Relaxed structures from a DFT study of the midpoint of the slip by 1/6[11-2] on (111) in a random fcc Al0.917Mg0.083 alloy

They can include metastable forms and reference structures, such as a clean host or a free molecule. Learned potentials proposed many of the starting structures, and made any amorphous part.

The alloy (Al66Mg6), relaxed in r2SCAN with the slip held at 50% of its length:
72
Lattice="8.5536 -4.9384 0 0 9.8768 0 -0.7128 0.4115 14.0964" pbc="T T T"
Al 4.921 3.707 1.246
Mg 7.868 3.681 1.211
Al 6.372 -3.65 1.261
Al 7.834 -1.258 1.301
Al 4.995 -1.225 1.305
Al 0.722 1.245 1.294
Al 3.576 1.242 1.282
Al 6.414 1.202 1.279
Al 2.127 3.69 1.314
Al 3.542 6.196 1.295
Al 2.21 -1.198 1.361
Al 0.721 6.089 1.368
Al 7.844 -2.865 3.624
Al 4.969 -2.845 3.633
Al 0.742 -0.41 3.647
Al 6.416 -0.421 3.634
Al 2.128 2.045 3.613
Al 4.998 2.017 3.59
Al 7.856 2.015 3.645
Mg 6.388 4.528 3.624
Al 3.524 4.552 3.606
Al 3.577 -0.402 3.659
Al 0.711 4.506 3.662
Al 2.139 7.002 3.651
Al 0.73 7.812 5.947
Al 7.85 -4.493 5.965
Al 3.573 -2.054 5.973
Al 6.412 -2.053 5.958
Al 2.128 0.383 5.974
Al 5.006 0.381 5.968
Al 7.841 0.408 5.97
Al 6.435 2.849 5.966
Al 0.69 2.885 5.964
Mg 3.575 2.881 5.951
Al 2.133 5.373 5.967
Al 4.991 5.393 5.992
Al 6.397 -3.668 8.302
Al 2.175 -1.237 8.301
Al 4.99 -1.234 8.302
Al 7.824 -1.231 8.283
Al 3.568 1.211 8.316
Al 6.402 1.21 8.302
Al 0.735 1.272 8.3
Al 2.142 3.71 8.305
Al 4.973 3.714 8.324
Mg 7.849 3.717 8.299
Al 0.733 6.167 8.279
Al 3.565 6.176 8.307
Al 4.989 -2.872 10.633
Al 7.825 -2.892 10.613
Al 0.739 -0.394 10.641
Al 3.564 -0.416 10.645
Al 6.381 -0.415 10.636
Al 2.152 2.041 10.638
Al 4.976 2.05 10.614
Al 7.809 2.06 10.642
Al 3.591 4.535 10.639
Al 6.402 4.54 10.635
Al 2.17 7.02 10.631
Mg 0.713 4.54 10.665
Al 7.848 -4.458 12.908
Al 6.335 2.843 12.906
Al 3.551 2.866 12.947
Al 3.616 -2.069 12.986
Al 6.421 -2.043 12.955
Al 2.149 0.425 12.981
Al 4.964 0.392 12.97
Al 7.783 0.404 13.016
Al 0.719 2.882 13.003
Al 2.198 5.322 13.018
Al 5.025 5.339 12.964
Mg 0.7 7.81 13.04

The alloy (Al66Mg6), relaxed in r2SCAN with the slip held at 50% of its length:
72
Lattice="8.5536 -4.9384 0 0 9.8768 0 0 -0.8231 14.0871" pbc="T T T"
Al 5.645 3.294 1.148
Al 7.097 -4.096 1.217
Al 8.534 -1.658 1.215
Al 5.706 -1.641 1.231
Al 4.28 0.824 1.184
Al 7.106 0.811 1.213
Al 1.441 0.863 1.173
Al 2.84 3.275 1.188
Al 1.451 5.687 1.224
Al 4.276 5.766 1.21
Mg 0.02 8.238 1.23
Al 2.906 -1.643 1.255
Al 7.142 -1.661 3.629
Al 5.695 0.738 3.598
Al 0.021 0.829 3.591
Al 2.845 0.807 3.578
Al 1.427 3.294 3.607
Al 4.229 3.336 3.577
Mg 7.072 3.278 3.638
Al 0.019 5.743 3.599
Al 2.853 5.783 3.621
Al 5.68 5.809 3.63
Al 4.286 -1.652 3.658
Al 1.473 8.233 3.686
Al 7.133 -3.292 5.944
Al 1.405 1.654 5.939
Mg 4.286 1.651 5.926
Al 0.004 4.104 5.949
Al 2.842 4.144 5.946
Al 1.437 6.573 5.938
Al 5.721 -0.86 5.971
Al 2.841 -0.84 5.974
Al 7.152 1.603 5.959
Al 5.701 4.162 5.988
Al 4.283 6.591 5.968
Al 0.005 9.09 5.966
Al 5.705 -2.473 8.294
Al 8.537 -2.471 8.266
Al 1.446 0.04 8.291
Al 4.287 -0.016 8.308
Al 7.117 -0.029 8.292
Al 2.853 2.472 8.286
Al 5.687 2.48 8.315
Al 1.441 4.928 8.262
Al 4.275 4.943 8.295
Al 7.11 4.975 8.294
Mg 0.007 7.422 8.293
Al 2.887 7.412 8.286
Al 8.53 -4.131 10.618
Al 7.096 -1.656 10.629
Al 4.284 -1.644 10.633
Al 2.866 0.806 10.626
Al 5.697 0.815 10.619
Al 8.515 0.82 10.621
Mg 1.421 3.3 10.633
Al 4.304 3.298 10.629
Al 7.114 3.306 10.644
Al 2.888 5.786 10.596
Al 5.702 5.771 10.626
Al 1.445 8.263 10.625
Al 4.269 1.637 12.935
Al 7.083 1.638 12.933
Al 8.531 4.154 12.94
Mg 1.444 6.563 12.947
Al 7.122 -3.284 12.96
Al 2.87 -0.813 12.964
Al 5.697 -0.833 12.959
Al 8.517 -0.843 12.994
Al 1.415 1.631 12.965
Al 2.89 4.088 12.976
Al 5.708 4.127 12.96
Al 4.316 6.585 12.964

The alloy (Al66Mg6), relaxed in r2SCAN with the slip held at 50% of its length:
72
Lattice="8.5536 -4.9384 0 0 9.8768 0 0.7128 0.4115 14.0912" pbc="T T T"
Al 8.547 -1.653 1.189
Al 5.708 -1.649 1.188
Al 1.44 0.841 1.206
Al 4.274 0.819 1.178
Al 7.119 0.794 1.183
Al 2.839 3.275 1.185
Al 5.656 3.286 1.152
Mg 8.546 3.291 1.219
Al 1.438 5.716 1.22
Al 4.28 5.773 1.184
Al 7.104 5.799 1.187
Al 2.905 8.243 1.205
Al 5.691 1.571 3.447
Al 8.569 -3.263 3.521
Al 4.291 -0.836 3.527
Al 7.126 -0.841 3.52
Al 2.874 1.659 3.549
Al 1.408 4.109 3.531
Al 4.201 4.143 3.451
Al 2.847 6.595 3.519
Al 5.689 6.613 3.548
Al 8.566 1.599 3.572
Mg 7.09 4.111 3.612
Al 1.494 9.075 3.552
Al 4.996 -2.045 5.95
Al 7.839 -2.036 5.943
Al 0.694 0.428 5.904
Al 3.543 0.374 5.942
Al 6.416 0.382 5.923
Al 2.101 2.882 5.934
Mg 5.006 2.887 5.871
Al 3.565 5.37 5.92
Al 2.167 7.8 5.925
Al 7.89 2.837 6.003
Al 0.718 5.337 5.955
Al 6.43 5.425 6.023
Al 7.83 -3.669 8.295
Al 3.602 -1.231 8.282
Al 6.409 -1.23 8.28
Al 4.993 1.222 8.277
Al 7.82 1.204 8.283
Al 2.161 1.277 8.269
Al 0.693 3.696 8.269
Al 3.574 3.705 8.264
Al 6.396 3.71 8.316
Al 2.157 6.159 8.251
Al 4.986 6.176 8.285
Mg 0.73 8.665 8.281
Al 6.415 -2.872 10.614
Al 2.163 -0.377 10.611
Al 4.995 -0.404 10.619
Al 7.806 -0.424 10.615
Al 0.698 2.037 10.612
Al 3.583 2.041 10.608
Al 6.404 2.049 10.611
Mg 2.137 4.534 10.627
Al 5.014 4.533 10.618
Al 7.828 4.537 10.637
Al 0.668 6.996 10.606
Al 3.599 7.023 10.584
Al 5.028 -2.052 12.944
Al 7.838 -2.057 12.939
Al 6.407 0.404 12.949
Al 0.698 0.451 12.939
Al 4.98 2.875 12.937
Al 7.792 2.869 12.932
Al 6.423 5.358 12.948
Mg 2.152 7.799 12.928
Al 3.575 0.43 12.954
Al 2.133 2.863 12.968
Al 0.675 5.324 12.977
Al 3.606 5.326 12.975

The alloy (Al66Mg6), relaxed in r2SCAN with the slip held at 50% of its length:
72
Lattice="8.5536 -4.9384 0 0 9.8768 0 -0.7128 0.4115 14.0882" pbc="T T T"
Al 7.102 -4.069 1.163
Al 5.7 -1.651 1.182
Al 2.901 -1.647 1.199
Al 1.438 0.842 1.183
Al 4.275 0.814 1.177
Al 7.111 0.798 1.182
Al -0.004 3.294 1.181
Al 2.852 3.285 1.189
Al 5.65 3.283 1.16
Al 1.447 5.715 1.204
Al 4.279 5.762 1.191
Mg -0.003 8.232 1.18
Al 5.674 -3.266 3.527
Al 1.473 -0.813 3.534
Al 4.279 -0.825 3.526
Al 7.121 -0.841 3.5
Al 2.853 1.645 3.509
Al 5.695 1.604 3.486
Al 0.005 1.668 3.492
Al 1.432 4.105 3.516
Al 4.236 4.136 3.519
Mg 7.096 4.118 3.547
Al 0.025 6.533 3.518
Al 2.852 6.594 3.527
Al 7.121 -2.483 5.832
Al 5.724 -0.065 5.841
Al 0.044 0.055 5.814
Al 7.167 2.371 5.805
Al 1.4 2.484 5.833
Al 0.008 4.91 5.808
Al 4.264 -2.458 5.875
Al 2.857 -0.006 5.863
Mg 4.3 2.479 5.909
Al 2.821 5 5.86
Al 5.7 4.977 5.93
Al 1.405 7.44 5.864
Al 7.822 -1.23 8.214
Al 6.377 1.226 8.239
Al 2.19 3.673 8.226
Mg 7.834 3.717 8.203
Al 0.736 6.138 8.204
Al 6.395 -3.643 8.293
Al 2.185 -1.239 8.264
Al 4.99 -1.228 8.281
Al 3.554 1.201 8.335
Al 0.729 1.266 8.26
Al 3.571 6.179 8.284
Al 4.969 3.746 8.363
Al 4.989 -2.871 10.616
Al 7.827 -2.893 10.594
Al 0.729 -0.388 10.58
Al 3.566 -0.418 10.63
Al 6.383 -0.415 10.595
Al 2.152 2.046 10.611
Al 4.986 2.053 10.622
Al 7.802 2.061 10.567
Mg 0.71 4.534 10.589
Al 3.583 4.533 10.625
Al 6.412 4.541 10.628
Al 2.17 7.012 10.562
Al 7.829 -4.484 12.915
Al 3.6 -2.065 12.941
Al 6.414 -2.048 12.929
Al 2.15 0.427 12.943
Al 4.983 0.401 12.941
Al 3.555 2.872 12.934
Al 6.368 2.87 12.916
Al 4.991 5.354 12.938
Mg 0.728 7.796 12.903
Al 7.805 0.392 12.959
Al 0.711 2.871 12.955
Al 2.175 5.325 12.961

The alloy (Al66Mg6), relaxed in r2SCAN with the slip held at 50% of its length:
72
Lattice="8.5536 -4.9384 0 0 9.8768 0 0 -0.8231 14.0896" pbc="T T T"
Al 5.653 3.284 1.142
Al 7.105 -4.068 1.153
Al 2.901 -1.644 1.19
Al 5.705 -1.644 1.168
Al 8.548 -1.648 1.169
Al 1.437 0.844 1.174
Al 4.283 0.815 1.168
Al 7.12 0.792 1.166
Al 2.843 3.283 1.168
Al 1.437 5.712 1.193
Al 4.272 5.767 1.171
Mg 0 8.228 1.177
Al 5.68 -3.258 3.502
Al 1.467 -0.817 3.537
Al 4.278 -0.822 3.513
Al 7.126 -0.834 3.499
Al 2.843 1.632 3.484
Al 5.709 1.6 3.468
Al 0.007 1.663 3.495
Al 1.424 4.106 3.508
Al 4.236 4.14 3.48
Mg 7.101 4.117 3.534
Al 0.018 6.537 3.528
Al 2.85 6.595 3.505
Al 4.274 -2.467 5.838
Al 7.122 -2.467 5.81
Al 5.702 -0.04 5.826
Al 8.552 -0.003 5.834
Al 1.405 2.48 5.814
Mg 4.297 2.469 5.822
Al 2.839 4.967 5.828
Al 1.439 7.403 5.845
Al 0.021 0.033 5.86
Al 2.841 -0.027 5.862
Al 7.161 2.438 5.861
Al 5.71 4.98 5.87
Al 8.511 -1.634 8.106
Al 2.886 3.317 8.14
Al 7.117 -4.061 8.163
Al 2.879 -1.666 8.208
Al 5.687 -1.65 8.164
Al 4.272 0.795 8.193
Al 7.085 0.787 8.15
Al 1.45 0.906 8.186
Al 5.704 3.302 8.22
Al 1.449 5.7 8.179
Al 4.297 5.771 8.161
Mg 0.015 8.238 8.247
Al 8.506 0.886 10.526
Mg 1.408 3.305 10.547
Al 8.533 -4.173 10.574
Al 4.301 -1.648 10.607
Al 7.102 -1.638 10.56
Al 2.871 0.794 10.607
Al 5.686 0.816 10.587
Al 4.283 3.293 10.602
Al 2.906 5.787 10.561
Al 5.708 5.767 10.58
Al 1.476 8.253 10.643
Al 7.082 3.294 10.661
Al 7.13 -3.284 12.905
Al 5.702 -0.83 12.925
Al 8.516 -0.848 12.934
Al 1.422 1.637 12.935
Al 4.264 1.641 12.917
Al 7.078 1.627 12.911
Al 2.88 4.091 12.942
Al 5.699 4.127 12.937
Al 8.543 4.158 12.927
Mg 1.437 6.549 12.899
Al 4.321 6.59 12.926
Al 2.869 -0.807 12.952

The alloy (Al66Mg6), relaxed in r2SCAN with the slip held at 50% of its length:
72
Lattice="8.5536 -4.9384 0 0 9.8768 0 0.7128 0.4115 14.0874" pbc="T T T"
Al 5.644 3.287 1.139
Mg 8.558 3.288 1.14
Al 4.276 5.766 1.137
Al 7.108 5.805 1.126
Al 8.549 -1.651 1.194
Al 5.709 -1.645 1.162
Al 1.432 0.831 1.173
Al 4.275 0.813 1.165
Al 7.102 0.802 1.181
Al 2.847 3.293 1.16
Al 1.455 5.722 1.175
Al 2.901 8.226 1.178
Al 8.558 -3.275 3.489
Al 4.284 -0.823 3.502
Al 7.122 -0.833 3.502
Al 2.839 1.638 3.472
Al 5.698 1.605 3.472
Al 8.572 1.594 3.507
Al 1.425 4.108 3.505
Al 4.236 4.144 3.469
Mg 7.103 4.115 3.513
Al 2.856 6.591 3.493
Al 5.684 6.616 3.488
Al 1.469 9.056 3.513
Al 7.124 -2.463 5.818
Al 2.848 -0.02 5.83
Al 5.713 -0.031 5.838
Al 8.55 -0.009 5.831
Al 7.148 2.427 5.835
Al 1.4 2.483 5.822
Mg 4.284 2.472 5.818
Al 2.841 4.964 5.828
Al 8.572 4.971 5.832
Al 1.444 7.399 5.807
Al 4.287 7.41 5.822
Al 5.708 4.976 5.851
Al 8.534 -1.645 8.145
Al 1.431 5.745 8.147
Al 4.284 5.76 8.142
Al 2.89 8.243 8.13
Al 5.695 -1.646 8.16
Al 4.286 0.812 8.197
Al 7.118 0.795 8.185
Al 1.454 0.872 8.155
Al 2.85 3.297 8.173
Al 5.695 3.298 8.182
Mg 8.559 3.296 8.167
Al 7.109 5.795 8.153
Al 2.886 6.595 10.399
Al 1.437 9.115 10.439
Al 8.508 -3.312 10.464
Al 4.254 -0.828 10.526
Al 7.068 -0.83 10.499
Al 2.88 1.639 10.529
Al 5.712 1.633 10.515
Al 4.323 4.105 10.48
Al 7.116 4.127 10.517
Al 5.689 6.587 10.482
Al 8.575 1.673 10.573
Mg 1.415 4.108 10.563
Mg 2.16 7.809 12.831
Al 5.055 -2.056 12.911
Al 7.873 -2.044 12.884
Al 0.686 0.443 12.859
Al 3.601 0.428 12.944
Al 6.417 0.404 12.926
Al 4.977 2.876 12.91
Al 7.759 2.879 12.919
Al 3.551 5.305 12.859
Al 6.403 5.362 12.896
Al 2.153 2.843 12.986
Al 0.674 5.343 13.01
